Relaxed surfaces of Y2HfN3 (Immm)

Miller indices refer to the conventional cell with roughly a = 3.3 Å, b = 4.8 Å, c = 10.2 Å. A slab's termination, or an adsorbate's site, needn't be the most stable one. Unless it was free, the lattice is the bulk crystal's, which may come from another functional.

A (010) slab (5 Hf, 15 N and 10 Y atoms), relaxed in r2SCAN:
30
Lattice="3.338 0 0 0 10.1318 0 0 0 24.8198" pbc="T T F"
N 1.669 1.523 7.695
Y 0 3.354 7.672
Y 0 6.778 7.672
N 1.669 8.609 7.695
N 1.669 5.066 7.77
Hf 0 0 7.895
N 0 0 10.002
N 0 3.509 9.97
Hf 1.669 5.066 10.017
N 0 6.623 9.97
Y 1.669 1.731 10.081
Y 1.669 8.401 10.081
Hf 0 0 12.41
N 1.669 1.546 12.41
Y 0 3.391 12.41
N 1.669 5.066 12.41
Y 0 6.741 12.41
N 1.669 8.586 12.41
Y 1.669 1.731 14.738
Y 1.669 8.401 14.738
N 0 0 14.818
Hf 1.669 5.066 14.803
N 0 3.509 14.85
N 0 6.623 14.85
Hf 0 0 16.925
N 1.669 5.066 17.05
N 1.669 1.523 17.125
Y 0 3.354 17.148
Y 0 6.778 17.148
N 1.669 8.609 17.125

A (103) slab (5 Hf, 15 N and 10 Y atoms), relaxed in r2SCAN:
30
Lattice="4.7599 0 0 -2.3799 7.1227 0 0 0 25.0051" pbc="T T F"
N 0 2.214 7.734
N 2.38 0.01 7.803
Y 2.38 2.347 7.774
Y 0 4.807 7.761
N 2.38 4.892 7.883
Hf 0 0.014 7.962
N 2.38 7.064 10.016
Hf 2.38 4.744 10.15
N 0 4.778 10.068
Y 2.38 0.045 10.196
Y 0 2.429 10.154
N 2.38 2.511 10.161
N 2.38 4.699 12.383
Y 0 0.046 12.513
N 0 2.43 12.503
Hf 2.38 2.43 12.503
Y 0 4.813 12.492
N 2.38 0.161 12.622
N 2.38 2.348 14.844
Y 2.38 4.815 14.809
N 0 0.081 14.937
Hf 2.38 0.115 14.855
Y 0 2.431 14.851
N 0 4.918 14.989
Hf 0 4.846 17.043
N 0 7.091 17.122
Y 0 0.052 17.244
Y 2.38 2.513 17.231
N 2.38 4.85 17.202
N 0 2.645 17.271
